Crystal record: Sr2OsO6 (P-3)

The starting structure is a guess, made by putting other elements into another crystal's structure, and relaxing or resizing it with learned potentials.

How was it computed?
r2SCAN: meta-GGA DFT (our DFT code), gave the structure
HSE06: hybrid DFT (VASP), relaxed for itself
PBEsol: plane-wave DFT (our DFT code), relaxed for itself

Computing times, on virtual CPUs of a shared Intel Xeon server
Method | k-points | One run
r2SCAN (our DFT code) | 5×5×6 | 66 s on 1 CPU
PBEsol (our DFT code) | 5×5×6 | 44 s on 1 CPU
r2SCAN+D3(BJ) (our DFT code) | 5×5×6 | 51 s on 1 CPU
HSE06 (VASP) | 3×3×4 | not given
RPA@r2SCAN (VASP) | n/a | not given
One run is the wall time to compute the 9-atom cell from scratch, at fixed geometry with those k-points, plus any analysis of its bands, orbitals and charges, which differs between methods. Semilocal runs correct the energies, forces and stresses of HSE06 (VASP) for a coarse k-mesh, and a single run's time leaves them out. The RPA's time for a cell covers about twenty starts of its program, on the primitive cell and several k-meshes, which count as one run.

Spin-orbit coupling is left out of the properties listed below, though the crystal holds Os. The HSE06 k-mesh is coarse, which can put its gap about 0.05 eV off.

Where are the atoms?
The crystal is trigonal (P-3). Its primitive cell in extended XYZ format, in Å:
9
Lattice="5.4784 0 0 -2.7392 4.7444 0 0 0 4.3799" pbc="T T T"
O 1.36 4.084 1.038
O 1.379 0.66 3.342
O 0.118 1.525 1.038
O 2.621 3.22 3.342
O -1.478 3.88 1.038
O 4.217 0.864 3.342
Sr 0 3.163 3.123
Sr 2.739 1.581 1.257
Os 0 0 0

Os has 6 O at 1.85 Å.

What does the calculation predict?
Band gap (eV): r2SCAN gives 1.26, HSE06 gives 2.01, PBEsol gives 1.06
Formation energy (eV/atom): r2SCAN gives −2.094, HSE06 gives −1.743, PBEsol gives −2.000
Volume per atom (Å³): r2SCAN gives 12.65, HSE06 gives 12.83, PBEsol gives 12.42
Mean static permittivity: r2SCAN gives 25.5
Bulk modulus (GPa): PBEsol gives 92
Mean electronic permittivity: r2SCAN gives 6.18

In r2SCAN the gap is indirect; the valence edge is mainly O p; the conduction edge is mainly Os d and O p. In VASP, PBEsol gives a band gap of 0.94 eV (while in our DFT code it gives 1.06 eV).

What is known of its stability?
At 0 K, r2SCAN finds no imaginary vibration at the zone centre. The RPA's numerical error is about 5 meV per atom in a crystal with a clear gap and 15 in one without, or at times three times that, so it doesn't resolve smaller differences. In RPA@r2SCAN (VASP), at the r2SCAN geometry, this crystal's formation energy from the elements is −2.045 eV/atom.